Relaxed structures from a DFT study of these cases:
- a 2-atom Ag cluster on bare β-Si3N4(0001)
- a single Ag adatom on bare β-Si3N4(0001)
- a 3-atom Ag cluster on bare β-Si3N4(0001)
- a 4-atom Ag cluster on bare β-Si3N4(0001)
- a 5-atom Ag cluster on bare β-Si3N4(0001)
- a 6-atom Ag cluster on bare β-Si3N4(0001)

They can include metastable forms and reference structures, such as a clean host or a free molecule. Learned potentials proposed many of the starting structures, and made any amorphous part.

A slab (Ag4H18N60Si45, net moment 2 μB), relaxed in r2SCAN+rVV10 with the first 60 atoms held:
127
Lattice="13.1581 0 0 -6.5791 11.3953 0 0 0 25.8" pbc="T T F"
H 10.907 0.976 2
H 6.859 1.36 2
H 1.971 1.461 2
H 4.328 4.775 2
H 0.28 5.159 2
H 8.55 5.26 2
H -2.251 8.573 2
H 6.859 8.957 2
H 1.971 9.058 2
H 4.547 1.866 2.36
H -0.658 2.726 2.36
H 9.269 3.005 2.36
H -2.032 5.664 2.36
H 5.922 6.525 2.36
H 2.69 6.803 2.36
H 4.547 9.463 2.36
H -0.657 10.323 2.36
H -3.889 10.601 2.36
N 8.772 0 3.197
Si 10.487 0.212 3.197
Si 7.731 1.379 3.197
Si 1.52 2.207 3.197
N -0.204 2.392 3.197
N 4.609 2.426 3.197
N 8.752 2.779 3.197
N 2.193 3.798 3.197
Si 3.908 4.011 3.197
Si 1.152 5.177 3.197
Si 8.099 6.006 3.197
N -1.97 6.225 3.197
N 6.376 6.19 3.197
N 2.173 6.577 3.197
N -4.386 7.597 3.197
Si -2.672 7.809 3.197
Si 7.731 8.975 3.197
Si 1.52 9.804 3.197
N -0.204 9.989 3.197
N 4.609 10.023 3.197
N -4.406 10.375 3.197
N 4.386 0 4.649
N 10.985 1.02 4.649
N 1.97 1.372 4.649
N 6.782 1.406 4.649
Si 5.059 1.591 4.649
Si -1.152 2.42 4.649
Si 9.251 3.586 4.649
N -2.193 3.798 4.649
N 4.406 4.818 4.649
N 0.203 5.205 4.649
N 8.549 5.171 4.649
Si -1.52 5.39 4.649
Si 5.427 6.218 4.649
Si 2.672 7.384 4.649
N 4.386 7.597 4.649
N -2.173 8.617 4.649
N 1.97 8.969 4.649
N 6.782 9.003 4.649
Si 5.059 9.188 4.649
Si -1.152 10.017 4.649
Si -3.908 11.183 4.649
Si 10.495 0.191 6.072
Si 7.741 1.403 6.095
Si 1.496 2.211 6.071
N -0.227 2.354 6.11
N 4.632 2.413 6.105
N 8.752 2.805 6.105
N 2.192 3.805 6.124
Si 3.923 3.99 6.095
Si 1.169 5.207 6.073
Si 8.073 6.003 6.095
N -1.922 6.214 6.117
N 6.352 6.177 6.105
N 2.159 6.624 6.117
N -4.38 7.594 6.124
Si -2.654 7.779 6.073
Si 7.745 8.994 6.072
Si 1.484 9.805 6.073
N -0.237 9.953 6.117
N 4.654 10.022 6.11
N -4.428 10.415 6.11
N 2.188 11.392 6.124
N 10.893 1.043 7.541
N 2.036 1.44 7.541
N 6.808 8.912 7.541
N 6.8 1.371 7.552
Si 5.062 1.55 7.582
Si -1.157 2.399 7.633
Si 9.284 3.609 7.582
N -2.168 3.8 7.578
N 4.366 4.821 7.553
N 0.249 5.146 7.553
N 8.571 5.204 7.553
Si -1.482 5.38 7.637
Si 5.39 6.236 7.582
Si 2.661 7.422 7.637
N 4.372 7.618 7.579
N -2.248 8.607 7.553
N 1.998 9.039 7.553
Si 5.08 9.194 7.633
Si -1.179 9.989 7.637
Si -3.923 11.198 7.633
N -2.204 11.372 7.579
Si 1.361 2.387 8.776
Si 1.396 5.263 8.798
Si -2.72 7.555 8.798
Si -5.193 9.023 8.776
Si 1.323 9.973 8.798
Si 3.832 11.381 8.776
Si 7.771 1.473 8.987
N -0.222 2.382 9.029
N 4.551 2.367 8.984
N 8.833 2.757 8.984
Si 3.969 3.929 8.988
Si 7.997 5.994 8.988
N -1.943 6.175 9.05
N 6.354 6.271 8.984
N 2.203 6.626 9.05
N -0.261 9.99 9.05
N 4.627 10.012 9.029
N -4.405 10.397 9.03
N 8.752 0.007 9.264
N 2.209 3.812 9.264
N 8.775 7.576 9.264
Ag 5.99 2.287 10.586
Ag 8.182 4.043 10.586
Ag 5.565 5.065 10.586
Ag 6.579 3.798 12.766

A slab (Ag4H18N60Si45, net moment 2 μB), relaxed in PBEsol with the first 60 atoms held:
127
Lattice="13.1581 0 0 -6.5791 11.3953 0 0 0 25.8" pbc="T T F"
H 10.907 0.976 2
H 6.859 1.36 2
H 1.971 1.461 2
H 4.328 4.775 2
H 0.28 5.159 2
H 8.55 5.26 2
H -2.251 8.573 2
H 6.859 8.957 2
H 1.971 9.058 2
H 4.547 1.866 2.36
H -0.658 2.726 2.36
H 9.269 3.005 2.36
H -2.032 5.664 2.36
H 5.922 6.525 2.36
H 2.69 6.803 2.36
H 4.547 9.463 2.36
H -0.657 10.323 2.36
H -3.889 10.601 2.36
N 8.772 0 3.197
Si 10.487 0.212 3.197
Si 7.731 1.379 3.197
Si 1.52 2.207 3.197
N -0.204 2.392 3.197
N 4.609 2.426 3.197
N 8.752 2.779 3.197
N 2.193 3.798 3.197
Si 3.908 4.011 3.197
Si 1.152 5.177 3.197
Si 8.099 6.006 3.197
N -1.97 6.225 3.197
N 6.376 6.19 3.197
N 2.173 6.577 3.197
N -4.386 7.597 3.197
Si -2.672 7.809 3.197
Si 7.731 8.975 3.197
Si 1.52 9.804 3.197
N -0.204 9.989 3.197
N 4.609 10.023 3.197
N -4.406 10.375 3.197
N 4.386 0 4.649
N 10.985 1.02 4.649
N 1.97 1.372 4.649
N 6.782 1.406 4.649
Si 5.059 1.591 4.649
Si -1.152 2.42 4.649
Si 9.251 3.586 4.649
N -2.193 3.798 4.649
N 4.406 4.818 4.649
N 0.203 5.205 4.649
N 8.549 5.171 4.649
Si -1.52 5.39 4.649
Si 5.427 6.218 4.649
Si 2.672 7.384 4.649
N 4.386 7.597 4.649
N -2.173 8.617 4.649
N 1.97 8.969 4.649
N 6.782 9.003 4.649
Si 5.059 9.188 4.649
Si -1.152 10.017 4.649
Si -3.908 11.183 4.649
Si 10.497 0.179 6.074
Si 7.743 1.397 6.078
Si 1.497 2.215 6.068
N -0.231 2.353 6.122
N 4.648 2.434 6.11
N 8.741 2.816 6.118
N 2.179 3.804 6.142
Si 3.91 4.001 6.079
Si 1.142 5.211 6.127
Si 8.082 6.009 6.08
N -1.95 6.211 6.11
N 6.356 6.159 6.114
N 2.164 6.608 6.12
N -4.382 7.605 6.147
Si -2.648 7.801 6.116
Si 7.743 8.998 6.081
Si 1.5 9.791 6.111
N -0.221 9.981 6.103
N 4.65 10.009 6.121
N -4.421 10.415 6.116
N 2.195 11.391 6.14
N 6.804 1.341 7.544
N 2.005 1.426 7.534
N 4.314 4.857 7.545
N 8.624 5.234 7.549
N 4.368 0.038 7.566
N 10.912 1.007 7.553
Si 5.073 1.616 7.637
Si -1.175 2.372 7.617
N 10.966 3.762 7.622
N 0.205 5.176 7.595
Si -1.534 5.363 7.596
Si 5.433 6.207 7.644
Si 2.686 7.384 7.624
N 4.399 7.595 7.601
N -2.195 8.641 7.573
N 6.814 8.949 7.558
N 1.987 8.998 7.579
Si 5.08 9.177 7.647
Si -1.172 10.066 7.581
Si -3.913 11.201 7.631
Si 9.232 3.591 7.65
Si 7.963 1.421 8.789
Si 1.391 2.367 8.787
Si 3.83 3.797 8.781
Si 7.955 6.204 8.786
Si -5.202 9.076 8.813
Si 3.857 11.347 8.805
N -2.157 6.17 8.97
N 6.364 6.181 9.049
N 2.217 6.549 9.044
Si -2.621 7.785 9.044
Si 1.426 9.801 9.028
N -0.204 10.207 8.978
N -0.226 2.268 9.058
N 4.619 2.416 9.051
N 8.766 2.797 9.064
Si 1.095 5.279 9.126
N 4.645 9.968 9.079
N -4.375 10.441 9.068
N 2.179 3.803 9.281
N -4.392 7.64 9.306
N 2.211 11.388 9.303
Ag -0.625 3.908 10.408
Ag -1.157 9.086 10.537
Ag -0.67 6.476 10.558
Ag 1.642 7.956 10.574

A slab (Ag4H18N60Si45, net moment 2 μB), relaxed in rev-vdW-DF2 with the first 60 atoms held:
127
Lattice="13.1581 0 0 -6.5791 11.3953 0 0 0 25.8" pbc="T T F"
H 10.907 0.976 2
H 6.859 1.36 2
H 1.971 1.461 2
H 4.328 4.775 2
H 0.28 5.159 2
H 8.55 5.26 2
H -2.251 8.573 2
H 6.859 8.957 2
H 1.971 9.058 2
H 4.547 1.866 2.36
H -0.658 2.726 2.36
H 9.269 3.005 2.36
H -2.032 5.664 2.36
H 5.922 6.525 2.36
H 2.69 6.803 2.36
H 4.547 9.463 2.36
H -0.657 10.323 2.36
H -3.889 10.601 2.36
N 8.772 0 3.197
Si 10.487 0.212 3.197
Si 7.731 1.379 3.197
Si 1.52 2.207 3.197
N -0.204 2.392 3.197
N 4.609 2.426 3.197
N 8.752 2.779 3.197
N 2.193 3.798 3.197
Si 3.908 4.011 3.197
Si 1.152 5.177 3.197
Si 8.099 6.006 3.197
N -1.97 6.225 3.197
N 6.376 6.19 3.197
N 2.173 6.577 3.197
N -4.386 7.597 3.197
Si -2.672 7.809 3.197
Si 7.731 8.975 3.197
Si 1.52 9.804 3.197
N -0.204 9.989 3.197
N 4.609 10.023 3.197
N -4.406 10.375 3.197
N 4.386 0 4.649
N 10.985 1.02 4.649
N 1.97 1.372 4.649
N 6.782 1.406 4.649
Si 5.059 1.591 4.649
Si -1.152 2.42 4.649
Si 9.251 3.586 4.649
N -2.193 3.798 4.649
N 4.406 4.818 4.649
N 0.203 5.205 4.649
N 8.549 5.171 4.649
Si -1.52 5.39 4.649
Si 5.427 6.218 4.649
Si 2.672 7.384 4.649
N 4.386 7.597 4.649
N -2.173 8.617 4.649
N 1.97 8.969 4.649
N 6.782 9.003 4.649
Si 5.059 9.188 4.649
Si -1.152 10.017 4.649
Si -3.908 11.183 4.649
Si 10.498 0.181 6.081
Si 7.743 1.398 6.084
Si 1.494 2.211 6.078
N -0.234 2.354 6.129
N 4.648 2.428 6.118
N 8.742 2.818 6.124
N 2.178 3.8 6.142
Si 3.91 3.997 6.083
Si 1.143 5.21 6.132
Si 8.079 6.009 6.085
N -1.949 6.211 6.114
N 6.352 6.157 6.121
N 2.167 6.607 6.121
N -4.383 7.605 6.143
Si -2.648 7.801 6.12
Si 7.744 9.002 6.087
Si 1.498 9.79 6.117
N -0.225 9.978 6.112
N 4.651 10.01 6.126
N -4.419 10.419 6.125
N 2.196 11.391 6.14
N 4.375 0.03 7.589
N 10.915 1.004 7.568
N 6.811 1.343 7.559
N 1.992 1.424 7.556
Si -1.178 2.377 7.631
N 10.965 3.772 7.625
N 4.314 4.844 7.554
N 0.214 5.187 7.608
N 8.61 5.237 7.562
Si -1.526 5.373 7.609
Si 2.688 7.388 7.622
N 4.403 7.597 7.6
N -2.203 8.631 7.585
N 1.98 8.998 7.589
N 6.817 8.957 7.569
Si -1.168 10.048 7.602
Si -3.912 11.204 7.647
Si 5.08 1.612 7.651
Si 9.231 3.6 7.659
Si 5.423 6.199 7.652
Si 5.084 9.179 7.653
Si 7.956 1.433 8.822
Si 1.384 2.358 8.826
Si 3.841 3.803 8.816
Si 7.934 6.181 8.819
Si -5.22 9.076 8.847
Si 3.865 11.359 8.839
N -2.135 6.171 8.995
N 2.25 6.54 9.045
N -0.21 10.153 9.015
N -0.238 2.309 9.082
N 4.623 2.41 9.069
N 8.771 2.807 9.082
Si 1.107 5.289 9.144
N 6.339 6.17 9.072
Si -2.638 7.771 9.058
Si 1.426 9.786 9.058
N 4.642 9.965 9.093
N -4.368 10.432 9.089
N 2.181 3.8 9.302
N 8.746 7.627 9.312
N 2.207 11.391 9.312
Ag -0.695 3.996 10.452
Ag -0.564 6.63 10.575
Ag 1.925 7.997 10.636
Ag -1.431 9.246 10.603

A slab (Ag4H18N60Si45, net moment 2 μB), relaxed in PBEsol with the first 60 atoms held:
127
Lattice="13.1581 0 0 -6.5791 11.3953 0 0 0 25.8" pbc="T T F"
H 10.907 0.976 2
H 6.859 1.36 2
H 1.971 1.461 2
H 4.328 4.775 2
H 0.28 5.159 2
H 8.55 5.26 2
H -2.251 8.573 2
H 6.859 8.957 2
H 1.971 9.058 2
H 4.547 1.866 2.36
H -0.658 2.726 2.36
H 9.269 3.005 2.36
H -2.032 5.664 2.36
H 5.922 6.525 2.36
H 2.69 6.803 2.36
H 4.547 9.463 2.36
H -0.657 10.323 2.36
H -3.889 10.601 2.36
N 8.772 0 3.197
Si 10.487 0.212 3.197
Si 7.731 1.379 3.197
Si 1.52 2.207 3.197
N -0.204 2.392 3.197
N 4.609 2.426 3.197
N 8.752 2.779 3.197
N 2.193 3.798 3.197
Si 3.908 4.011 3.197
Si 1.152 5.177 3.197
Si 8.099 6.006 3.197
N -1.97 6.225 3.197
N 6.376 6.19 3.197
N 2.173 6.577 3.197
N -4.386 7.597 3.197
Si -2.672 7.809 3.197
Si 7.731 8.975 3.197
Si 1.52 9.804 3.197
N -0.204 9.989 3.197
N 4.609 10.023 3.197
N -4.406 10.375 3.197
N 4.386 0 4.649
N 10.985 1.02 4.649
N 1.97 1.372 4.649
N 6.782 1.406 4.649
Si 5.059 1.591 4.649
Si -1.152 2.42 4.649
Si 9.251 3.586 4.649
N -2.193 3.798 4.649
N 4.406 4.818 4.649
N 0.203 5.205 4.649
N 8.549 5.171 4.649
Si -1.52 5.39 4.649
Si 5.427 6.218 4.649
Si 2.672 7.384 4.649
N 4.386 7.597 4.649
N -2.173 8.617 4.649
N 1.97 8.969 4.649
N 6.782 9.003 4.649
Si 5.059 9.188 4.649
Si -1.152 10.017 4.649
Si -3.908 11.183 4.649
Si 10.495 0.197 6.08
Si 7.736 1.4 6.105
Si 1.502 2.208 6.08
N -0.225 2.352 6.115
N 4.63 2.414 6.111
N 8.753 2.803 6.111
N 2.192 3.805 6.139
Si 3.924 3.995 6.105
Si 1.165 5.206 6.082
Si 8.077 6 6.105
N -1.92 6.215 6.123
N 6.354 6.179 6.111
N 2.157 6.625 6.123
N -4.38 7.594 6.139
Si -2.654 7.783 6.082
Si 7.74 8.991 6.08
Si 1.488 9.802 6.082
N -0.237 9.95 6.123
N 4.654 10.025 6.115
N -4.43 10.414 6.115
N 2.187 11.392 6.139
N 10.889 1.057 7.55
N 2.049 1.437 7.55
N 6.794 1.37 7.563
Si 5.054 1.553 7.591
Si -1.145 2.404 7.643
Si 9.285 3.601 7.591
N -2.165 3.801 7.587
N 4.368 4.827 7.563
N 0.245 5.144 7.565
N 8.575 5.199 7.563
Si -1.488 5.387 7.649
Si 5.397 6.241 7.591
Si 2.658 7.414 7.649
N 4.37 7.62 7.587
N -2.248 8.611 7.565
N 6.798 8.902 7.55
N 2.002 9.036 7.565
Si 5.069 9.202 7.643
Si -1.17 9.991 7.649
Si -3.925 11.184 7.643
N -2.205 11.37 7.587
Si 1.374 2.393 8.786
Si 1.402 5.257 8.81
Si -2.728 7.553 8.81
Si -5.194 9.009 8.786
Si 1.325 9.981 8.81
Si 3.82 11.389 8.786
Si 7.744 1.476 9.021
N 4.545 2.363 9.01
N 8.839 2.755 9.01
Si 3.985 3.95 9.021
Si 8.007 5.969 9.021
N 6.353 6.277 9.01
N -0.217 2.391 9.052
N -1.946 6.167 9.077
N 2.211 6.627 9.077
N -0.265 9.997 9.077
N 4.617 10.012 9.052
N -4.401 10.388 9.052
N 8.746 0.017 9.299
N 2.22 3.813 9.3
N 8.77 7.566 9.3
Ag 5.974 2.309 10.581
Ag 8.171 4.019 10.581
Ag 5.592 5.067 10.581
Ag 6.579 3.798 12.753

A slab (Ag4H18N60Si45, net moment 2 μB), relaxed in rev-vdW-DF2 with the first 60 atoms held:
127
Lattice="13.1581 0 0 -6.5791 11.3953 0 0 0 25.8" pbc="T T F"
H 10.907 0.976 2
H 6.859 1.36 2
H 1.971 1.461 2
H 4.328 4.775 2
H 0.28 5.159 2
H 8.55 5.26 2
H -2.251 8.573 2
H 6.859 8.957 2
H 1.971 9.058 2
H 4.547 1.866 2.36
H -0.658 2.726 2.36
H 9.269 3.005 2.36
H -2.032 5.664 2.36
H 5.922 6.525 2.36
H 2.69 6.803 2.36
H 4.547 9.463 2.36
H -0.657 10.323 2.36
H -3.889 10.601 2.36
N 8.772 0 3.197
Si 10.487 0.212 3.197
Si 7.731 1.379 3.197
Si 1.52 2.207 3.197
N -0.204 2.392 3.197
N 4.609 2.426 3.197
N 8.752 2.779 3.197
N 2.193 3.798 3.197
Si 3.908 4.011 3.197
Si 1.152 5.177 3.197
Si 8.099 6.006 3.197
N -1.97 6.225 3.197
N 6.376 6.19 3.197
N 2.173 6.577 3.197
N -4.386 7.597 3.197
Si -2.672 7.809 3.197
Si 7.731 8.975 3.197
Si 1.52 9.804 3.197
N -0.204 9.989 3.197
N 4.609 10.023 3.197
N -4.406 10.375 3.197
N 4.386 0 4.649
N 10.985 1.02 4.649
N 1.97 1.372 4.649
N 6.782 1.406 4.649
Si 5.059 1.591 4.649
Si -1.152 2.42 4.649
Si 9.251 3.586 4.649
N -2.193 3.798 4.649
N 4.406 4.818 4.649
N 0.203 5.205 4.649
N 8.549 5.171 4.649
Si -1.52 5.39 4.649
Si 5.427 6.218 4.649
Si 2.672 7.384 4.649
N 4.386 7.597 4.649
N -2.173 8.617 4.649
N 1.97 8.969 4.649
N 6.782 9.003 4.649
Si 5.059 9.188 4.649
Si -1.152 10.017 4.649
Si -3.908 11.183 4.649
Si 10.496 0.195 6.086
Si 7.735 1.402 6.111
Si 1.5 2.208 6.086
N -0.227 2.352 6.122
N 4.634 2.413 6.117
N 8.751 2.807 6.116
N 2.193 3.806 6.138
Si 3.926 3.996 6.111
Si 1.165 5.207 6.088
Si 8.076 5.998 6.111
N -1.92 6.213 6.128
N 6.352 6.175 6.117
N 2.159 6.626 6.128
N -4.38 7.593 6.138
Si -2.653 7.783 6.088
Si 7.741 8.992 6.086
Si 1.487 9.801 6.088
N -0.239 9.952 6.128
N 4.656 10.023 6.122
N -4.429 10.416 6.122
N 2.187 11.392 6.138
N 10.892 1.046 7.563
N 2.038 1.44 7.563
N 6.799 1.372 7.577
Si 5.059 1.558 7.605
Si 9.279 3.603 7.605
N -2.168 3.801 7.596
N 4.367 4.821 7.577
N 0.248 5.146 7.576
N 8.571 5.202 7.577
Si 5.398 6.235 7.605
N 4.372 7.618 7.597
N -2.247 8.608 7.576
N 6.806 8.91 7.563
N 1.999 9.037 7.576
N -2.204 11.372 7.597
Si -1.151 2.399 7.654
Si -1.486 5.386 7.658
Si 2.657 7.416 7.658
Si 5.077 9.199 7.654
Si -1.172 9.989 7.658
Si -3.926 11.192 7.654
Si 1.368 2.377 8.822
Si 1.383 5.263 8.844
Si -2.713 7.565 8.844
Si -5.205 9.021 8.822
Si 1.329 9.962 8.844
Si 3.836 11.392 8.821
Si 7.749 1.472 9.041
N 4.545 2.364 9.027
N 8.838 2.754 9.026
Si 3.98 3.949 9.041
Si 8.008 5.974 9.041
N 6.354 6.277 9.027
N -0.227 2.387 9.071
N -1.944 6.167 9.092
N 2.21 6.628 9.092
N -0.267 9.996 9.092
N 4.625 10.005 9.071
N -4.399 10.398 9.071
N 8.751 0.007 9.314
N 2.21 3.813 9.314
N 8.776 7.575 9.314
Ag 5.975 2.271 10.647
Ag 8.204 4.039 10.646
Ag 5.558 5.086 10.647
Ag 6.58 3.799 12.846

A slab (Ag5H18N60Si45, net moment 1 μB), relaxed in r2SCAN+rVV10 with the first 60 atoms held:
128
Lattice="13.1581 0 0 -6.5791 11.3953 0 0 0 25.8" pbc="T T F"
H 10.907 0.976 2
H 6.859 1.36 2
H 1.971 1.461 2
H 4.328 4.775 2
H 0.28 5.159 2
H 8.55 5.26 2
H -2.251 8.573 2
H 6.859 8.957 2
H 1.971 9.058 2
H 4.547 1.866 2.36
H -0.658 2.726 2.36
H 9.269 3.005 2.36
H -2.032 5.664 2.36
H 5.922 6.525 2.36
H 2.69 6.803 2.36
H 4.547 9.463 2.36
H -0.657 10.323 2.36
H -3.889 10.601 2.36
N 8.772 0 3.197
Si 10.487 0.212 3.197
Si 7.731 1.379 3.197
Si 1.52 2.207 3.197
N -0.204 2.392 3.197
N 4.609 2.426 3.197
N 8.752 2.779 3.197
N 2.193 3.798 3.197
Si 3.908 4.011 3.197
Si 1.152 5.177 3.197
Si 8.099 6.006 3.197
N -1.97 6.225 3.197
N 6.376 6.19 3.197
N 2.173 6.577 3.197
N -4.386 7.597 3.197
Si -2.672 7.809 3.197
Si 7.731 8.975 3.197
Si 1.52 9.804 3.197
N -0.204 9.989 3.197
N 4.609 10.023 3.197
N -4.406 10.375 3.197
N 4.386 0 4.649
N 10.985 1.02 4.649
N 1.97 1.372 4.649
N 6.782 1.406 4.649
Si 5.059 1.591 4.649
Si -1.152 2.42 4.649
Si 9.251 3.586 4.649
N -2.193 3.798 4.649
N 4.406 4.818 4.649
N 0.203 5.205 4.649
N 8.549 5.171 4.649
Si -1.52 5.39 4.649
Si 5.427 6.218 4.649
Si 2.672 7.384 4.649
N 4.386 7.597 4.649
N -2.173 8.617 4.649
N 1.97 8.969 4.649
N 6.782 9.003 4.649
Si 5.059 9.188 4.649
Si -1.152 10.017 4.649
Si -3.908 11.183 4.649
Si 10.498 0.172 6.067
Si 7.743 1.381 6.068
Si 1.499 2.219 6.059
N -0.228 2.356 6.116
N 4.652 2.43 6.109
N 8.741 2.796 6.096
N 2.18 3.806 6.131
Si 3.913 3.996 6.073
Si 1.147 5.218 6.123
Si 8.071 6.027 6.06
N -1.952 6.209 6.098
N 6.35 6.169 6.105
N 2.165 6.614 6.117
N -4.375 7.61 6.132
Si -2.639 7.802 6.128
Si 7.751 9.003 6.074
Si 1.492 9.789 6.106
N -0.224 9.982 6.102
N 4.656 10.009 6.117
N -4.412 10.415 6.111
N 2.197 11.387 6.128
N 10.913 1.008 7.544
N 2.009 1.429 7.521
N 4.32 4.845 7.538
N 8.577 5.219 7.503
N 6.827 8.947 7.546
N 4.386 0.028 7.567
N 6.836 1.395 7.552
Si 5.087 1.607 7.636
Si -1.174 2.37 7.606
Si 9.217 3.611 7.566
N 10.954 3.755 7.587
N 0.198 5.186 7.589
Si -1.537 5.361 7.571
Si 5.428 6.2 7.636
Si 2.688 7.4 7.618
N 4.404 7.593 7.599
N -2.157 8.594 7.604
N 2 9.013 7.569
Si 5.099 9.168 7.637
Si -1.159 10.042 7.603
Si -3.9 11.207 7.624
Si 7.981 1.438 8.798
Si 1.388 2.363 8.765
Si 3.837 3.795 8.774
Si 7.967 6.179 8.79
Si -5.188 9.068 8.798
Si 3.893 11.349 8.797
N -2.189 6.115 8.944
N -0.223 2.294 9.034
N 4.628 2.421 9.034
N 8.757 2.855 9.048
N 6.374 6.168 9.023
N 2.206 6.566 9.019
Si 1.433 9.827 9.011
N -0.169 10.23 8.96
N -4.389 10.442 9.037
Si 1.109 5.302 9.104
Si -2.589 7.754 9.114
N 4.672 9.975 9.055
N 2.178 3.8 9.244
N 8.827 0.029 9.281
N -4.391 7.631 9.272
Ag 9.978 4.485 10.09
Ag -0.431 3.884 10.599
Ag 1.688 8.003 10.595
Ag -1.212 9.083 10.605
Ag -0.605 6.478 10.703

A slab (Ag5H18N60Si45, net moment 1 μB), relaxed in r2SCAN+rVV10 with the first 60 atoms held:
128
Lattice="13.1581 0 0 -6.5791 11.3953 0 0 0 25.8" pbc="T T F"
H 10.907 0.976 2
H 6.859 1.36 2
H 1.971 1.461 2
H 4.328 4.775 2
H 0.28 5.159 2
H 8.55 5.26 2
H -2.251 8.573 2
H 6.859 8.957 2
H 1.971 9.058 2
H 4.547 1.866 2.36
H -0.658 2.726 2.36
H 9.269 3.005 2.36
H -2.032 5.664 2.36
H 5.922 6.525 2.36
H 2.69 6.803 2.36
H 4.547 9.463 2.36
H -0.657 10.323 2.36
H -3.889 10.601 2.36
N 8.772 0 3.197
Si 10.487 0.212 3.197
Si 7.731 1.379 3.197
Si 1.52 2.207 3.197
N -0.204 2.392 3.197
N 4.609 2.426 3.197
N 8.752 2.779 3.197
N 2.193 3.798 3.197
Si 3.908 4.011 3.197
Si 1.152 5.177 3.197
Si 8.099 6.006 3.197
N -1.97 6.225 3.197
N 6.376 6.19 3.197
N 2.173 6.577 3.197
N -4.386 7.597 3.197
Si -2.672 7.809 3.197
Si 7.731 8.975 3.197
Si 1.52 9.804 3.197
N -0.204 9.989 3.197
N 4.609 10.023 3.197
N -4.406 10.375 3.197
N 4.386 0 4.649
N 10.985 1.02 4.649
N 1.97 1.372 4.649
N 6.782 1.406 4.649
Si 5.059 1.591 4.649
Si -1.152 2.42 4.649
Si 9.251 3.586 4.649
N -2.193 3.798 4.649
N 4.406 4.818 4.649
N 0.203 5.205 4.649
N 8.549 5.171 4.649
Si -1.52 5.39 4.649
Si 5.427 6.218 4.649
Si 2.672 7.384 4.649
N 4.386 7.597 4.649
N -2.173 8.617 4.649
N 1.97 8.969 4.649
N 6.782 9.003 4.649
Si 5.059 9.188 4.649
Si -1.152 10.017 4.649
Si -3.908 11.183 4.649
Si 10.49 0.171 6.065
Si 7.74 1.39 6.076
Si 1.492 2.221 6.066
N -0.231 2.361 6.107
N 4.646 2.414 6.113
N 8.74 2.808 6.104
N 2.192 3.799 6.127
Si 3.925 3.986 6.073
Si 1.164 5.21 6.101
Si 8.079 6.017 6.067
N -1.943 6.218 6.105
N 6.358 6.154 6.105
N 2.176 6.605 6.1
N -4.373 7.608 6.13
Si -2.635 7.805 6.129
Si 7.752 8.995 6.063
Si 1.488 9.779 6.127
N -0.231 9.988 6.1
N 4.653 10.01 6.112
N -4.426 10.421 6.116
N 2.19 11.384 6.137
N 10.919 0.998 7.536
N 4.347 4.81 7.54
N 8.605 5.23 7.532
N 6.828 8.942 7.531
N 4.348 0.03 7.591
N 1.94 1.438 7.558
N 6.83 1.402 7.562
Si 5.085 1.606 7.649
Si -1.188 2.372 7.584
Si 9.228 3.609 7.597
N 10.96 3.782 7.562
N 0.223 5.168 7.559
Si -1.507 5.387 7.583
Si 5.425 6.189 7.632
Si 2.708 7.387 7.596
N 4.42 7.591 7.566
N -2.17 8.604 7.601
N 1.977 8.98 7.593
Si 5.095 9.168 7.626
Si -1.166 10.05 7.596
Si -3.938 11.238 7.607
Si 8.007 1.417 8.792
Si 1.288 2.376 8.809
Si 3.808 3.783 8.781
Si 7.951 6.195 8.769
Si -5.204 9.014 8.78
Si 3.882 11.338 8.796
N -0.177 10.243 8.932
N 4.589 2.402 9.046
N 8.836 2.801 9.044
Si 1.205 5.274 9.004
N -2.032 6.146 9.015
N 6.367 6.182 9.025
N 2.359 6.449 8.954
N 4.687 9.973 9.046
N -4.482 10.454 9.032
N -0.318 2.383 9.055
Si -2.517 7.779 9.147
Si 1.412 9.774 9.082
N 2.149 3.77 9.275
N -4.363 7.608 9.26
N 2.246 11.39 9.283
Ag -2.089 3.771 10.066
Ag -2.784 10.062 10.381
Ag -0.427 6.054 10.646
Ag 1.957 7.937 10.627
Ag -0.587 8.724 10.615
